Relaxed structures: Sn3Nb on amorphous Al2O3

The learned potential PET-MAD made the oxide and the electrode by melting and quenching. DFT then relaxed the atoms toward forces of 0.1 eV/Å.

A periodic stack of oxide and electrode (Al58Nb12O87Sn37), relaxed in r2SCAN:
194
Lattice="10.5 0 0 0 10.5 0 0 0 28.6983" pbc="T T T"
Al 2.55 6.468 0.046
Al 3.179 9.444 0.067
O 9.002 2.611 0.298
O 0.906 6.887 0.403
O 4.521 10.429 0.36
Al 1.685 3.269 0.522
O 6.572 6.913 0.484
O 8.984 8.557 0.519
Al 8.527 10.336 0.637
O 9.138 6.034 0.685
O 3.457 2.74 0.828
Al 4.79 1.525 0.861
O 0.294 4.198 1.2
Al 5.254 6.014 1.21
O 2.054 9.35 1.345
O 1.117 1.647 1.441
Al 7.612 7.931 1.427
O 3.642 6.623 1.554
O 7.07 9.55 1.663
Al 0.091 5.86 1.814
O 8.675 0.816 2.133
Al 9.245 2.509 2.063
O 5.918 1.585 2.212
O 7.93 3.633 2.6
O 5.915 5.235 2.596
Al 7.016 0.266 2.932
O 1.266 6.467 3.019
O 7.541 7.213 3.033
Al 2.181 9.629 3.004
Al 7.813 5.359 3.198
Al 2.963 6.734 3.171
Al 1.153 1.462 3.254
O 10.37 2.688 3.431
Al 6.547 2.786 3.354
O 9.562 5.689 3.424
O 2.86 0.701 3.501
O 0.566 10.237 3.609
O 2.94 8.328 3.947
O 3.49 5.387 4.153
O 6.173 9.637 4.203
O 7.331 1.482 4.293
O 5.225 3.354 4.346
Al 5.309 5.155 4.282
Al 6.737 7.955 4.408
Al 0.278 6.366 4.53
O 7.159 4.946 4.807
O 5.417 6.877 4.887
O 1.557 2.165 5.094
Al 0.198 3.283 5.079
Al 2.794 0.97 5.28
O 0.598 7.927 5.341
Al 0.268 9.709 5.272
O 0.981 4.911 5.388
Al 2.761 5.109 5.788
O 7.776 8.055 5.805
Al 2.615 8.405 5.768
Al 5.483 10.235 5.787
O 4.434 1.19 5.883
Al 7.984 1.532 5.945
O 9.174 2.961 5.893
O 1.929 10.049 5.921
O 9.377 0.012 5.997
Al 5.071 2.876 6.063
Al 7.913 4.219 6.269
O 4.38 8.941 6.289
O 3.056 6.779 6.418
O 3.89 4.047 6.517
O 6.769 2.869 6.593
Al 4.816 7.227 6.565
O 6.949 0.156 6.678
Al 8.229 9.452 6.839
O 8.602 5.517 7.107
Al 7.727 6.957 7.346
O 6.03 6.768 7.633
O 8.479 8.362 8.147
Sn 1.362 9.363 9.518
Sn 9.424 3.024 9.84
Sn 0.623 6.216 9.778
Sn 2.394 3.482 10.079
Sn 9 8.502 10.307
Sn 5.136 2.087 10.355
Sn 7.733 0.644 10.461
Sn 6.057 7.724 10.541
Sn 4.079 9.773 10.692
Sn 6.984 4.539 10.97
Sn 0.825 1.158 11.325
Sn 3.902 5.799 11.391
Sn 1.676 7.862 12.096
Sn 9.742 5.438 12.268
Nb 6.019 0.132 12.838
Nb 8.818 2.402 12.783
Sn 1.52 3.786 12.905
Sn 5.784 2.903 13.208
Sn 7.135 7.793 13.275
Nb 4.252 8.169 13.431
Sn 8.968 10.044 13.393
Sn 3.235 0.357 13.757
Nb 7.606 4.966 14.093
Nb 0.544 1.246 14.232
Sn 4.445 5.398 14.423
Nb 1.069 8.841 14.714
Nb 1.56 5.967 15.099
Nb 7.477 1.673 15.173
Sn 9.836 3.679 15.254
Sn 9.341 6.995 15.516
Sn 6.059 9.62 15.588
Nb 2.14 3.139 15.662
Nb 6.416 6.825 15.872
Nb 3.487 8.126 15.938
Sn 4.781 2.434 16.242
Sn 9.496 10.421 16.453
Sn 2.13 0.337 16.617
Sn 7.114 4.32 16.943
Nb 3.384 5.097 17.024
Sn 1.484 7.405 17.793
Sn 0.478 4.7 17.904
Sn 7.647 8.054 18.086
Sn 6.344 0.769 18.166
Sn 8.895 2.352 18.216
Sn 4.806 7.042 18.553
Sn 3.862 9.778 18.732
Sn 2.293 2.628 18.763
Sn 5.08 3.718 19.081
Sn 10.12 9.218 19.165
O 2.249 6.647 21.127
O 5.034 5.179 21.4
O 9.936 7.839 21.496
O 5.864 2.037 21.824
O 8.102 4.659 21.779
Al 3.673 6.125 21.927
Al 6.627 5.536 21.952
Al 0.903 7.122 22.069
O 7.028 7.232 22.091
Al 8.544 8.181 22.434
O 7.484 9.634 22.406
Al 6.62 0.662 22.587
Al 9.332 4.635 22.913
O 4.361 7.517 22.949
Al 5.921 8.467 22.935
O 0.303 5.535 22.984
Al 5.973 3.059 23.216
O 5.244 10.153 23.283
O 2.964 5.482 23.518
O 1.491 7.991 23.547
O 6.233 4.828 23.726
O 7.317 1.829 23.794
O 9.145 7.793 24.138
O 9.323 3.739 24.344
Al 1.441 5.164 24.325
Al 3.045 7.219 24.262
O 4.753 2.467 24.41
O 6.515 7.874 24.516
Al 4.379 0.15 24.673
Al 5.942 6.205 24.84
O 2.779 0.961 24.978
Al 8.383 2.464 24.998
O 1.544 3.529 25.047
Al 0.26 7.806 24.999
Al 3.099 2.718 25.084
O 3.49 9.063 25.374
O 1.494 6.537 25.453
O 4.347 6.583 25.526
Al 8.019 7.857 25.587
O 0.468 9.566 25.588
O 9.734 1.631 25.848
Al 2.09 10.104 25.875
O 5.388 0.559 26.075
O 8.069 9.669 26.054
O 7.125 6.244 26.204
Al 5.459 2.321 26.261
O 7.185 2.694 26.278
Al 0.308 3.07 26.336
Al 9.62 10.43 26.418
O 3.925 3.218 26.54
O 9.591 7.547 26.604
Al 4.42 7.987 26.554
O 10.082 4.427 27.049
Al 6.586 10.116 26.994
O 5.885 8.576 27.155
O 2.177 10.355 27.597
O 1.233 2.348 27.701
Al 6.728 5.753 27.815
O 3.304 7.85 27.916
Al 7.42 2.539 28.107
O 9.984 0.074 28.157
O 7.401 0.658 28.165
O 5.575 2.506 28.216
Al 4.063 3.8 28.189
O 7.555 4.343 28.284
O 5.06 5.246 28.315
Al 9.887 7.334 28.311
O 2.53 4.743 28.455
Al 1.01 0.79 28.585
Al 9.337 4.362 28.591

A periodic stack of oxide and electrode (Al58Nb12O87Sn37), relaxed in r2SCAN:
194
Lattice="10.5 0 0 0 10.5 0 0 0 28.274" pbc="T T T"
O 2.467 1.832 0.248
O 7.26 2.601 0.254
O 6.957 7.666 0.546
O 2.303 9.845 0.734
Al 8.401 1.336 0.798
Al 2.267 8.041 0.755
O 4.228 8.086 0.97
Al 0.418 10.033 0.974
O 5.234 3.773 1.059
Al 7.069 4.276 1.143
O 0.413 3.267 1.211
Al 1.52 4.749 1.283
O 2.341 6.448 1.55
Al 2.542 0.86 1.678
O 0.578 8.337 1.658
O 10.48 5.455 2.032
O 8.806 0.711 2.335
O 6.758 5.678 2.31
Al 7.303 7.336 2.305
O 0.965 0.6 2.402
Al 4.261 3.421 2.494
O 8.093 3.703 2.459
Al 9.832 3.854 2.477
O 3.822 1.642 2.743
O 2.746 4.313 2.658
Al 0.054 7.062 2.736
Al 4.578 8.281 2.679
O 6.275 8.572 3.087
Al 2.732 6.012 3.201
O 8.852 7.418 3.16
Al 10.097 0.997 3.476
O 3.728 9.536 3.601
O 4.2 6.839 3.661
O 10.144 2.777 3.855
O 5.268 3.881 3.881
Al 7.156 4.641 3.891
O 1.303 6.655 3.99
Al 4.308 0.65 4.121
O 6.018 0.536 4.649
O 9.02 5.166 4.605
Al 6.496 9.303 4.757
O 10.083 0.047 4.893
O 6.825 6.252 4.856
Al 8.543 6.92 4.963
O 7.499 3.243 5.094
Al 9.265 3.525 5.225
Al 5.172 6.705 5.235
O 2.813 3.121 5.441
O 7.939 8.692 5.436
Al 4.413 3.899 5.464
Al 3.43 9.084 5.462
O 5.126 8.463 5.604
O 3.463 0.359 5.7
Al 6.677 1.859 5.818
Al 1.141 6.788 5.799
O 10.035 7.561 5.802
Al 9.561 9.308 5.954
O 4.409 5.467 6.1
O 2.314 8.029 6.103
O 5.074 2.465 6.371
O 10.206 2.792 6.528
O 1.146 5.205 6.468
Al 3.371 1.85 6.645
Al 1.398 3.523 6.633
O 7.854 1.195 6.828
Al 9.484 1.311 7.394
O 9.9 10.056 7.527
O 2.184 2.389 7.748
Sn 8.64 6.321 9.056
Sn 4.536 5.168 9.293
Sn 9.683 9.135 9.551
Sn 6.028 7.89 9.678
Sn 10.275 2.087 9.873
Sn 7.384 3.435 9.993
Sn 1.755 4.752 10.104
Sn 7.58 0.424 10.539
Sn 2.379 10.493 10.535
Sn 4.016 2.394 10.641
Nb 9.745 4.806 11.317
Sn 3.632 6.838 11.714
Sn 5.019 9.574 11.941
Sn 7.907 7.138 11.957
Sn 0.547 7.248 11.983
Nb 0.122 10.43 12.23
Nb 1.11 2.7 12.319
Nb 8.884 2.42 12.5
Nb 6.056 1.659 12.766
Sn 6.961 4.539 12.868
Sn 3.703 4.145 13.068
Nb 2.325 9.073 13.334
Nb 3.26 1.149 13.365
Sn 8.242 0.223 14.052
Sn 10.224 4.488 14.165
Nb 0.287 1.475 14.695
Sn 4.413 7.431 14.748
Nb 5.368 10.164 14.7
Sn 7.548 8.025 14.811
Sn 0.286 8.278 15.122
Nb 7.895 2.975 15.218
Nb 2.235 3.192 15.336
Sn 5.031 2.537 15.407
Sn 2.675 0.091 15.892
Sn 6.474 5.392 15.983
Sn 2.208 5.919 16.145
Nb 9.268 6.18 16.272
Sn 8.967 0.865 17.13
Sn 0.05 3.317 17.29
Sn 5.184 8.868 17.487
Sn 6.068 1.154 17.898
Sn 3.377 2.842 18.073
Sn 10.044 8.806 18.051
Sn 7.737 3.82 18.251
Sn 2.81 7.213 18.613
Sn 7.353 7.186 18.62
Sn 2.296 10.178 18.656
Sn 4.956 5.206 19.015
Sn 10.137 6.032 19.142
O 4.806 1.986 21.125
Al 3.473 0.712 21.204
O 7.853 8.703 21.221
O 7.747 1.132 21.289
O 4.896 4.662 21.446
O 10.219 3.538 21.508
O 2.363 9.908 21.481
O 10.152 0.776 21.625
O 2.447 2.178 21.703
Al 9.128 2.227 21.788
Al 8.752 10.061 21.81
Al 6.096 1.09 21.906
O 4.941 10.199 21.898
Al 3.897 3.29 21.964
Al 7.527 7.368 22.231
Al 0.881 10.19 22.247
Al 1.235 3.338 22.292
O 5.677 7.364 22.314
O 2.491 4.569 22.601
O 7.449 5.507 22.586
Al 5.653 5.63 22.624
O 10.208 8.926 22.55
Al 4.817 8.79 22.91
O 6.293 1.632 23.55
O 8.565 2.767 23.456
O 8.393 10.322 23.567
O 4.189 3.128 23.81
Al 8.375 4.523 23.779
O 8.116 7.65 23.881
O 1.235 0.141 23.982
O 0.879 2.949 24.044
O 3.399 8.74 24.046
Al 3.383 4.662 24.111
Al 9.415 8.881 24.157
O 4.933 5.579 24.297
Al 7.907 1.302 24.432
O 5.772 9.135 24.396
O 9.786 5.122 24.682
Al 1.899 9.24 24.825
Al 0.601 1.463 24.944
Al 5.278 2.174 24.913
O 0.427 8.317 25.116
Al 0.691 4.246 25.22
Al 7.089 8.299 25.164
O 7.455 4.634 25.343
O 2.264 5.11 25.408
Al 4.352 9.617 25.422
O 4.185 0.906 25.476
O 9.483 1.065 25.53
O 6.766 1.323 25.877
Al 5.801 5.279 25.894
O 8.468 9.113 25.883
O 1.585 1.778 26.341
O 5.238 3.559 26.333
O 6.674 6.973 26.312
O 2.735 9.7 26.319
Al 8.938 4.83 26.425
O 10.324 3.728 26.716
Al 0.237 7.802 26.799
O 5.417 9.195 26.884
Al 9.2 10.437 26.925
Al 3.069 0.931 27
O 9.484 6.574 26.985
Al 2.761 5.74 27.052
O 4.495 6.205 27.085
Al 6.24 0.259 27.19
O 1.826 7.252 27.405
Al 7.884 6.819 27.625
O 10.353 9.271 27.671
O 4.878 1.147 27.916
Al 0.859 2.584 27.878
Al 5.561 2.764 27.903
O 7.746 5.085 27.939
Al 5.308 7.682 27.857
O 7.752 0.032 28.031
O 2.115 4.434 27.961
O 10.053 1.132 28.232

A periodic stack of oxide and electrode (Al58Nb12O87Sn37), relaxed in r2SCAN:
194
Lattice="10.5 0 0 0 10.5 0 0 0 28.717" pbc="T T T"
O 8.402 8.423 0.172
O 6.15 0.072 0.36
O 0.661 0.706 0.351
O 8.319 1.924 0.529
O 5.82 7.437 0.51
Al 6.534 5.867 0.689
Al 6.71 8.903 0.736
Al 9.475 7.155 0.825
Al 9.848 1.454 1.214
Al 2.173 1.398 1.341
Al 3.447 6.009 1.286
O 5.012 5.013 1.369
O 8.102 6.279 1.644
Al 1.976 8.689 1.554
Al 7.155 0.928 1.766
O 0.471 7.6 1.805
O 3.195 2.736 2.034
O 6.049 2.183 2.212
O 3.269 7.605 2.238
O 2.163 5.193 2.302
O 2.317 10.323 2.279
O 0.653 2.106 2.379
Al 4.885 3.42 2.359
O 6.958 9.607 2.394
O 8.92 0.807 2.61
Al 1.002 6.315 3.05
Al 8.231 5.923 3.344
Al 2.452 3.608 3.417
O 9.978 5.53 3.522
Al 10.16 1.366 3.717
O 4.162 4.147 3.86
O 7.276 4.587 3.867
Al 2.337 0.229 4.012
Al 6.852 8.919 3.979
Al 3.593 7.745 4.075
O 8.067 7.537 4.165
O 1.687 7.349 4.318
O 5.448 7.882 4.285
O 0.613 0.063 4.51
O 2.686 1.905 4.457
O 9.675 2.671 4.723
O 1.424 4.391 4.705
O 3.347 9.463 4.684
Al 10.136 4.387 4.956
O 6.859 10.182 5.286
O 3.827 6.501 5.444
Al 4.37 4.792 5.465
O 5.408 2.405 5.639
Al 7.288 4.309 5.593
O 8.799 5.402 5.839
Al 8.579 7.192 5.842
Al 3.72 2.116 5.925
Al 5.47 7.14 5.984
Al 1.23 7.435 6.036
O 5.925 5.334 6.133
O 10.034 8.148 6.052
Al 0.193 9.848 6.13
Al 6.661 1.384 6.263
O 7.814 2.779 6.452
O 3.308 3.788 6.522
Al 1.672 4.428 6.535
Al 3.407 9.62 6.501
Al 9.545 2.295 6.551
O 7.13 7.768 6.67
O 1.733 9.03 6.695
O 9.772 0.612 6.785
O 0.159 3.617 6.793
O 3.402 0.761 6.903
O 4.819 8.631 6.91
Al 6.448 9.415 6.924
O 1.388 6.05 6.997
O 6.569 0.421 7.71
Sn 0.836 7.362 9.45
Sn 5.857 5.312 9.798
Sn 10.23 1.954 9.875
Sn 4.775 2.427 10.001
Sn 7.471 9.146 10.648
Sn 7.777 3.262 10.659
Sn 2.111 3.479 10.795
Sn 3.157 6.282 10.873
Sn 2.657 0.425 11.112
Sn 9.907 5.483 11.097
Sn -0.001 9.642 11.05
Sn 4.634 8.798 11.231
Nb 8.499 0.948 12.232
Sn 7.159 6.631 12.156
Sn 5.666 1.352 12.564
Nb 10.294 3.076 12.732
Nb 4.916 4.468 12.655
Sn 1.563 8.041 13.303
Nb 1.789 4.989 13.396
Nb 2.938 2.313 13.45
Nb 0.973 0.364 13.648
Nb 9.091 8.754 13.64
Nb 4.137 6.778 13.707
Nb 6.418 9.154 13.786
Nb 3.845 9.989 13.785
Sn 9.563 5.777 14.133
Sn 7.552 3.438 14.162
Nb 8.685 0.861 14.714
Nb 6.603 6.179 14.925
Sn 0.63 2.775 15.389
Sn 4.154 4.181 15.361
Sn 5.832 0.905 15.583
Sn 0.23 9.306 15.948
Sn 2.697 0.686 16.02
Sn 1.89 6.201 16.047
Sn 4.54 8.178 16.091
Sn 7.791 8.575 16.334
Sn 8.366 5.576 17.218
Sn 8.811 1.972 17.516
Sn 5.418 5.102 17.852
Sn 1.556 3.872 18.218
Sn 5.701 1.952 18.303
Sn 0.269 7.346 18.348
Sn 0.075 10.435 18.721
Sn 2.88 1.04 18.826
Sn 4.424 8.939 18.844
Sn 7.307 9.909 18.889
Sn 9.389 4.061 19.428
Sn 3.037 6.276 19.494
Al 8.44 9.783 21.477
O 10.132 8.915 21.612
O 9.451 0.757 21.759
O 2.914 6.638 21.769
O 6.841 3.193 22.039
O 2.377 9.841 21.973
O 7.126 0.429 22.115
O 4.562 1.245 22.078
Al 8.142 1.951 22.113
O 3.667 3.826 22.118
O 6.538 5.858 22.122
O 1.284 1.665 22.199
O 5.03 8.711 22.17
Al 0.516 10.382 22.24
O 9.354 5.892 22.356
Al 3.23 8.304 22.367
Al 2.875 1.005 22.515
Al 5.125 2.97 22.463
O 7.867 8.355 22.47
Al 7.875 4.781 22.574
Al 6.324 7.472 22.616
Al 9.519 7.603 22.585
O 9.187 3.26 22.706
Al 5.571 10.38 22.659
Al 2.756 5.135 22.809
Al 0.4 2.965 23.058
O 1.061 4.623 23.256
O 0.621 10 23.991
Al 10.09 5.575 24.097
O 10.493 7.36 24.079
O 2.947 7.988 24.078
O 2.921 1.116 24.281
O 5.25 2.836 24.254
O 8.12 5.229 24.372
O 3.577 5.375 24.4
O 5.925 7.399 24.369
O 5.369 10.42 24.383
O 0.376 2.331 24.703
Al 1.289 8.393 24.908
Al 4.237 6.953 24.99
Al 1.364 0.712 25.08
Al 4.467 1.413 25.15
Al 4.588 4.148 25.282
Al 6.983 6.229 25.31
O 10.407 5.051 25.837
O 5.543 5.445 25.929
Al 5.457 9.464 25.934
O 3.715 2.888 26.149
O 1.906 9.668 26.091
Al 0.145 3.201 26.255
O 1.665 7.106 26.263
O 4.307 8.095 26.393
O 8.211 6.802 26.484
O 4.676 0.405 26.635
O 7.01 9.227 26.558
O 1.19 1.468 26.752
O 9.989 9.378 26.97
O 9.063 3.393 27.057
Al 8.483 8.554 27.068
Al 8.962 5.278 27.158
Al 2.541 2.507 27.346
Al 1.236 5.735 27.344
Al 2.795 7.979 27.329
O 1.47 3.919 27.409
Al 0.919 10.178 27.566
O 6.042 2.54 27.73
Al 7.618 3.061 28.077
Al 5.104 1.17 28.157
O 7.496 4.859 28.282
O 10.174 6.07 28.28
O 2.718 6.382 28.401
O 3.302 1.52 28.596
O 2.066 9.034 28.557

A periodic stack of oxide and electrode (Al58Nb12O87Sn37), relaxed in r2SCAN:
194
Lattice="10.5 0 0 0 10.5 0 0 0 28.047" pbc="T T T"
O 8.089 3.097 0.109
O 9.013 5.7 0.114
O 8.402 0.344 0.284
Al 4.981 5.145 0.433
O 5.424 3.374 0.648
O 6.009 6.489 0.739
Al 7.786 6.948 0.686
O 3.272 5.258 0.925
O 4.648 0.708 1.128
O 3.861 8.476 1.133
Al 2.219 7.517 1.21
O 0.762 6.29 1.31
Al 3.002 10.11 1.313
Al 0.915 2.049 1.357
Al 7.005 3.242 1.544
O 7.192 8.477 1.569
O 1.727 3.458 1.898
Al 5.468 8.031 1.887
O 1.494 9.07 1.883
Al 8.585 0.728 1.956
O 2.251 1.06 2.05
O 7.066 1.605 2.339
O 9.998 1.77 2.373
O 8.539 6.671 2.395
Al 2.263 5.064 2.5
Al 5.521 0.75 2.659
O 6.92 4.502 2.681
Al 10.227 6.268 2.766
O 2.717 6.781 2.822
O 9.007 9.937 2.94
Al 8.31 8.389 3.004
Al 2.89 2.454 3.124
O 5.479 9.554 3.11
O 5.357 6.982 3.438
O 3.462 4.137 3.516
Al 0.884 9.056 3.587
O 4.501 1.721 3.715
O 0.742 5.196 3.719
Al 6.686 5.734 3.889
O 10.135 7.745 3.859
Al 0.039 1.482 4.042
Al 3.615 7.351 4.278
O 1.657 2.13 4.368
O 2.411 8.741 4.43
O 7.577 8.243 4.648
O 0.302 10.358 4.662
Al 6.004 9.122 4.781
O 9.238 2.187 5.016
Al 4.091 4.554 5.117
O 8.11 5.745 5.177
O 6.31 0.33 5.299
O 5.766 5.003 5.259
Al 1.267 5.343 5.414
O 2.996 5.952 5.385
Al 4.948 1.701 5.51
Al 9.098 7.3 5.458
O 4.529 8.504 5.572
Al 7.743 1.366 5.745
Al 3.027 9.51 5.919
O 6.557 2.659 5.985
O 3.803 3.089 6.03
O 3.465 0.702 6.078
Al 2.218 2.177 6.093
Al 7.241 4.386 6.235
O 0.209 6.484 6.207
O 1.114 3.812 6.273
Al 10.411 10.282 6.441
Al 10.111 2.874 6.507
O 9.589 8.605 6.63
O 0.683 1.437 6.82
O 8.74 0.511 6.902
O 1.52 9.281 6.881
O 8.723 3.702 7.175
Al 0.561 7.833 7.302
Sn 7.765 0.16 8.888
Sn 6.635 5.567 8.856
Sn 8.362 3.204 9.422
Sn 2.317 1.502 9.758
Sn 8.358 7.712 9.814
Sn 3.725 9.29 9.808
Sn 4.919 3.049 9.922
Sn 1.087 7.719 9.918
Sn 10.158 0.053 10.421
Sn 2.052 4.885 10.469
Sn 4.572 6.567 10.761
Sn 9.484 5.346 11.237
Sn 5.596 0.438 11.316
Nb 0.198 2.714 11.595
Sn 6.297 4.446 12.085
Nb 1.808 10.05 12.104
Sn 8.298 1.265 12.52
Sn 7.254 8.064 12.498
Sn 2.958 2.635 12.617
Sn 1.797 7.325 12.846
Nb 4.448 8.812 12.965
Nb 0.979 4.628 13.461
Sn 9.87 9.294 13.499
Nb 8.606 3.809 13.641
Nb 3.864 5.442 13.707
Nb 0.496 1.503 13.974
Nb 6.438 5.96 14.508
Sn 6.2 10.349 14.509
Sn 3.061 0.295 14.612
Sn 9.315 6.426 14.626
Sn 5.606 3.136 14.866
Nb 8.027 1.753 15.472
Sn 4.317 7.852 15.486
Nb 2.71 3.1 15.592
Sn 10.379 3.472 15.997
Sn 1.903 5.898 15.953
Sn 10.128 10.287 16.411
Nb 7.701 4.177 16.571
Nb 4.766 5.344 16.557
Sn 6.935 6.941 17.501
Sn 7.262 10.051 17.514
Sn 3.864 0.462 17.632
Sn 0.939 8.05 17.714
Sn 5.383 2.918 18.037
Sn 1.288 1.761 18.171
Sn 9.559 5.926 18.19
Sn 8.58 2.136 18.425
Sn 2.795 4.418 18.541
Sn 3.864 7.704 18.462
O 9.788 5.889 20.367
O 0.322 0.469 21.023
O 3.189 0.405 21.21
Al 0.088 7.185 21.356
Al 9.328 4.616 21.504
O 1.576 8.244 21.472
Al 1.677 10.063 21.511
O 8.101 1.688 21.646
Al 9.797 1.546 21.837
O 10.479 3.288 21.791
O 7.615 4.369 21.785
O 5.223 2.871 21.976
Al 3.807 1.744 22.062
O 9.365 8.134 22.083
O 1.208 5.902 22.177
Al 6.963 2.778 22.286
O 6.592 7.241 22.346
O 2.866 3.255 22.442
Al 1.367 4.135 22.561
Al 2.419 7.162 22.763
O 3.756 5.87 22.903
Al 4.408 4.198 22.985
Al 7.529 5.789 23.035
O 3.88 8.298 22.992
Al 7.91 8.357 22.967
O 9.332 5.492 23.083
O 1.811 10.245 23.346
Al 5.119 7.014 23.35
O 4.302 0.901 23.642
O 9.753 1.053 23.63
O 6.005 5.061 23.62
O 7.356 9.821 23.619
Al 3.501 9.829 23.732
O 6.873 2.114 24.042
Al 8.058 0.752 24.211
O 0.982 4.434 24.256
Al 0.062 6.027 24.298
O 8.021 7.151 24.333
O 1.39 7.356 24.389
Al 0.694 0.512 24.45
Al 5.227 1.941 24.746
O 4.528 3.546 24.694
O 5.428 6.917 25.154
O 1.331 1.938 25.362
Al 5.401 5.049 25.402
O 3.404 9.238 25.414
Al 0.557 3.542 25.683
Al 7.129 7.06 25.809
Al 1.768 8.443 25.837
O 9.924 5.831 25.919
O 0.861 10.005 25.895
O 8.271 0.539 25.98
O 9.387 3.151 26.088
O 7.037 5.232 26.237
O 4.947 1.262 26.366
Al 4.389 9.999 26.682
O 4.322 4.914 26.826
Al 1.672 1.01 26.866
Al 8.534 4.521 26.913
O 5.927 9.4 27.003
O 1.178 4.517 27.081
O 7.987 7.939 27.119
Al 8.969 1.724 27.224
Al 7.605 9.735 27.164
O 1.565 7.465 27.336
Al 0.26 6.093 27.531
O 2.888 2.492 27.575
Al 2.803 4.26 27.562
O 2.85 10.383 27.59
O 0.279 1.576 27.835
Al 4.538 1.988 27.958

A periodic stack of oxide and electrode (Al58Nb12O87Sn37), relaxed in r2SCAN:
194
Lattice="10.5 0 0 0 10.5 0 0 0 27.5908" pbc="T T T"
O 7.507 8.364 0.075
Al 9.84 3.298 0.304
O 1.873 5.931 0.472
O 6.887 5.628 0.647
Al 0.213 6.328 0.613
O 1.124 3.189 0.938
O 4.237 1.687 1.128
O 9.03 1.864 1.107
O 4.072 4.583 1.145
O 9.79 4.904 1.245
O 6.479 3.157 1.275
O 2.408 9.564 1.301
O 6.635 0.181 1.381
Al 4.849 10.393 1.422
Al 9.906 0.321 1.471
Al 7.368 1.719 1.697
Al 7.21 8.981 1.737
Al 4.822 3.145 1.928
Al 2.771 5.542 1.894
O 0.215 7.647 1.862
O 5.429 8.62 1.947
O 0.809 1.018 2.202
O 8.918 9.582 2.311
Al 6.899 5.878 2.405
Al 1.754 8.328 2.373
O 3.031 7.166 2.649
O 7.714 7.44 2.635
Al 1.277 2.852 2.681
Al 2.358 0.336 2.811
Al 9.493 4.69 2.985
O 4.129 0.006 3.111
Al 9.372 7.865 3.122
O 2.051 4.63 3.241
O 7.773 4.571 3.219
Al 4.66 7.653 3.217
O 5.407 6.048 3.341
O 7.393 1.837 3.414
O 2.518 1.974 3.581
O 10.267 3.232 3.579
O 5.247 3.411 3.624
O 1.51 9.474 3.722
O 9.796 6.17 3.752
Al 7.026 3.39 4.335
Al 4.775 4.775 4.726
Al 4.827 10.306 4.749
O 9.624 0.572 4.844
O 9.795 8.297 4.836
O 4.719 8.514 4.776
Al 7.867 0.933 4.853
Al 10.024 2.325 5.127
Al 2.225 5.14 5.058
Al 0.288 9.716 5.071
O 6.438 0.123 5.251
Al 2.702 2.197 5.325
O 3.695 6.173 5.279
O 8.297 2.624 5.511
O 3.368 3.803 5.494
Al 9.928 6.573 5.486
O 6.303 4.515 5.607
O 3.567 0.664 5.76
O 1.058 2.427 5.897
O 0.92 5.822 5.884
Al 4.393 7.518 6.23
O 8.582 6.141 6.453
O 1.104 9.87 6.539
Al 7.003 5.642 6.766
Al 2.702 10.166 7.024
O 5.729 6.791 7.12
O 3.587 8.659 7.287
Sn 0.714 3.289 8.463
Sn 2.672 1.043 9.456
Sn 7.128 4.166 9.489
Sn 5.614 6.678 9.475
Sn 3.009 4.902 9.739
Sn 9.777 5.582 9.749
Sn 8.258 8.297 9.702
Sn 3.535 8.676 9.652
Sn 8.518 1.523 9.792
Sn 0.26 9.914 10.234
Sn 6.038 10.153 10.645
Sn 4.882 2.546 10.672
Sn 1.445 7.183 11.165
Sn 0.512 2.904 11.318
Sn 6.846 5.043 12.49
Sn 8.219 7.959 12.633
Sn 4.152 6.937 12.677
Sn 8.223 1.942 12.833
Sn 2.962 3.948 12.93
Sn 9.838 5.239 12.976
Sn 0.056 10.489 13.089
Sn 3.105 0.87 13.401
Nb 5.497 2.504 13.747
Sn 6.295 10.158 13.829
Nb 0.53 7.75 14.101
Nb 0.42 2.8 14.212
Sn 3.174 8.659 14.715
Nb 4.955 4.957 14.757
Nb 8.099 3.915 14.98
Nb 9.003 8.946 15.222
Sn 7.071 6.691 15.397
Sn 2.178 5.571 15.593
Nb 1.167 0.38 15.693
Nb 3.095 2.769 15.744
Nb 9.83 5.873 15.789
Sn 8.851 1.323 15.999
Nb 4.155 0.278 16.204
Sn 5.944 2.728 16.601
Nb 0.54 3.181 16.74
Nb 1.056 8.367 16.762
Sn 6.712 9.747 17.026
Sn 5.412 5.901 17.846
Sn 8.757 7.775 18.015
Sn 8.226 4.688 18.069
Sn 3.582 8.224 18.199
Sn 10.133 0.024 18.325
Sn 2.455 1.138 18.316
Sn 3.115 4.186 18.375
Sn 0.788 5.902 18.361
O 3.695 8.553 20.424
O 2.632 3.75 20.524
Al 8.328 4.333 20.892
O 6.702 10.097 20.935
Al 1.599 2.388 21.09
O 6.706 4.829 21.14
O 9.286 8.213 21.143
Al 5.188 9.143 21.129
O 8.139 2.533 21.226
O 6.194 7.633 21.19
Al 2.285 5.289 21.29
O 1.492 6.892 21.346
O 0.13 3.374 21.38
Al 7.687 8.631 21.501
O 0.476 0.953 21.568
Al 5.673 6.016 21.724
Al 7.044 1.193 21.769
O 9.441 5.487 21.943
O 3.87 5.976 21.865
Al 10.3 7.105 21.963
Al 2.923 7.98 21.995
Al 9.593 1.933 22.114
O 5.558 1.649 22.474
O 2.583 1.75 22.577
O 1.846 9.229 22.64
O 8.483 0.55 22.704
O 4.5 9.396 22.695
Al 1.45 0.382 22.893
Al 10.489 4.401 22.981
O 1.74 4.796 22.966
Al 4.148 2.133 23.33
O 7.518 8.539 23.274
O 5.957 5.967 23.54
O 9.93 2.824 23.652
O 4.363 3.872 23.741
Al 3.216 5.411 23.73
O 2.909 7.309 23.779
O 0.069 7.437 23.773
Al 5.036 10.026 24.243
Al 8.294 10.013 24.171
Al 6.538 7.476 24.261
Al 1.425 8.549 24.258
Al 5.965 4.365 24.393
O 7.351 3.231 24.46
O 0.735 10.411 24.48
O 6.649 0.092 24.633
O 9.728 5.113 24.639
O 4.19 1.036 24.817
O 5.173 8.361 24.978
Al 9.153 3.486 25.116
Al 9.393 6.844 25.08
O 9.048 8.819 25.247
Al 7.159 1.63 25.295
O 8.823 1.015 25.385
O 3.22 5.646 25.479
O 7.507 6.738 25.542
Al 3.721 7.409 25.577
Al 0.029 0.736 25.941
O 2.357 8.604 25.904
O 5.678 4.605 26.14
O 0.149 2.669 26.285
O 6.159 2.098 26.615
O 3.393 3.116 26.591
Al 4.463 1.579 26.695
O 1.761 0.833 26.758
O 8.476 3.723 26.793
O 9.949 7.1 26.828
Al 4.04 4.952 26.886
Al 1.811 2.57 27.04
O 4.724 6.838 27.016
Al 9.096 8.694 26.961
Al 6.52 6.931 27.086
Al 2.622 9.852 27.151
O 4.328 10.295 27.217
Al 6.813 3.941 27.327
O 10.043 10.123 27.414
